Relaxed structures: Cmc21 Si2N2O(110) on P-3m1 La2O2S(0001)

4 cells of Si2N2O(110) on 7 of La2O2S(0001), with [1-1-4] along [5-4-10]; the film is strained by +2.5% and −4.5% in the plane and −0.2% along its normal. The learned potential PET-MAD placed the film on the substrate, for up to three pairs of terminations. DFT then relaxed up to 6 Å on each side of the interface, with the rest of the substrate held and the rest of the film rigid, and the same atoms of each slab alone.

The strained slab of Cmc21 Si2N2O(110) alone (64 N, 32 O and 64 Si atoms), relaxed in r2SCAN+rVV10:
160
Lattice="-2.0212 10.5025 0 -8.0848 -7.0017 0 0 0 30.24" pbc="T T F"
N -6.872 -0.947 6.553
N -9.903 2.554 6.553
N -2.829 2.554 6.553
N -5.861 6.055 6.553
Si -6.182 -2.33 6.972
Si -9.213 1.171 6.973
Si -2.139 1.171 6.972
Si -5.171 4.672 6.972
O -6.926 -3.741 7.1
O -2.884 -0.24 7.1
O -5.916 3.26 7.1
O -1.874 6.761 7.1
N -4.711 -2.184 7.767
N -7.743 1.316 7.768
N -0.669 1.317 7.767
N -3.701 4.817 7.768
Si -6.817 -0.097 7.994
Si -9.848 3.404 7.994
Si -2.774 3.404 7.995
Si -5.806 6.904 7.994
Si -8.05 -4.191 8.232
Si -4.008 -0.69 8.232
Si -7.04 2.811 8.232
Si -2.998 6.312 8.232
N -5.236 0.441 8.52
N -8.268 3.941 8.52
N -1.194 3.941 8.52
N -4.226 7.442 8.52
O -7.501 -1.008 9.206
O -3.458 2.493 9.206
O -6.49 5.994 9.206
O -2.447 9.495 9.206
Si -8.846 -1.815 9.65
Si -4.803 1.686 9.65
Si -7.835 5.187 9.65
Si -3.792 8.688 9.65
N -7.196 -4.323 9.71
N -3.154 -0.822 9.71
N -6.186 2.679 9.71
N -2.143 6.18 9.71
N -8.592 -2.47 11.215
N -4.549 1.031 11.215
N -7.581 4.531 11.215
N -3.539 8.032 11.215
Si -7.798 -3.966 11.278
Si -3.756 -0.465 11.278
Si -6.787 3.036 11.278
Si -2.745 6.537 11.278
O -4.711 -1.68 11.782
O -7.743 1.821 11.782
O -0.669 1.821 11.782
O -3.701 5.321 11.782
N -6.494 -3.721 12.382
N -2.451 -0.221 12.382
N -5.483 3.28 12.382
N -1.441 6.781 12.382
Si -8.62 -1.619 12.708
Si -4.577 1.882 12.708
Si -7.609 5.383 12.708
Si -3.567 8.884 12.708
Si -5.787 -2.232 12.874
Si -8.819 1.268 12.874
Si -1.745 1.268 12.874
Si -4.777 4.769 12.874
N -7.043 -1.137 13.2
N -3 2.364 13.2
N -6.032 5.865 13.2
N -1.99 9.366 13.2
O -5.277 0.902 13.807
O -8.309 4.403 13.807
O -1.234 4.403 13.807
O -4.266 7.903 13.807
Si -6.614 0.116 14.309
Si -9.646 3.616 14.309
Si -2.571 3.616 14.309
Si -5.603 7.117 14.309
N -4.959 -2.398 14.372
N -7.99 1.102 14.372
N -0.916 1.102 14.372
N -3.948 4.603 14.372
Si -5.556 -2.03 15.933
N -6.343 -0.53 15.872
Si -8.588 1.471 15.933
Si -1.514 1.471 15.933
N -9.375 2.97 15.872
N -2.301 2.97 15.872
Si -4.546 4.972 15.933
N -5.333 6.471 15.872
O -6.516 -3.243 16.443
O -2.474 0.257 16.443
O -5.506 3.758 16.443
O -1.463 7.259 16.443
N -8.299 -5.284 17.043
N -4.256 -1.784 17.043
N -7.288 1.717 17.043
N -3.246 5.218 17.043
Si -6.382 0.319 17.369
Si -9.414 3.82 17.369
Si -2.34 3.82 17.369
Si -5.372 7.32 17.369
Si -7.593 -3.796 17.535
Si -3.55 -0.295 17.535
Si -6.582 3.206 17.535
Si -2.54 6.707 17.535
N -8.848 -2.7 17.861
N -4.805 0.801 17.861
N -7.837 4.301 17.861
N -3.795 7.802 17.861
O -7.082 -0.661 18.468
O -3.039 2.84 18.468
O -6.071 6.34 18.468
O -2.029 9.841 18.468
N -6.753 -3.944 19.026
Si -8.42 -1.444 18.964
N -2.71 -0.443 19.026
Si -4.377 2.057 18.964
N -5.742 3.057 19.026
Si -7.409 5.558 18.964
N -1.7 6.558 19.026
Si -3.367 9.059 18.964
N -8.153 -2.093 20.528
N -4.111 1.408 20.528
N -7.143 4.909 20.528
N -3.1 8.41 20.528
Si -7.361 -3.596 20.59
Si -3.319 -0.095 20.59
Si -6.351 3.405 20.59
Si -2.308 6.906 20.59
O -8.336 -4.822 21.044
O -4.294 -1.321 21.044
O -7.325 2.18 21.044
O -3.283 5.681 21.044
N -6.065 -3.341 21.712
N -9.097 0.16 21.712
N -2.022 0.16 21.712
N -5.054 3.661 21.712
Si -8.157 -1.219 22.002
Si -4.114 2.281 22.002
Si -7.146 5.782 22.002
Si -3.104 9.283 22.002
Si -5.312 -1.859 22.245
Si -8.344 1.641 22.245
Si -1.27 1.641 22.245
Si -4.302 5.142 22.245
N -6.575 -0.735 22.454
N -9.607 2.766 22.454
N -2.532 2.766 22.454
N -5.564 6.267 22.454
O -8.771 -2.267 23.131
O -4.729 1.234 23.131
O -7.761 4.734 23.131
O -3.718 8.235 23.131
Si -6.231 0.697 23.254
Si -9.263 4.198 23.254
Si -2.189 4.198 23.254
Si -5.221 7.699 23.254
N -4.471 -1.931 23.694
N -7.503 1.57 23.694
N -0.429 1.57 23.694
N -3.461 5.071 23.694
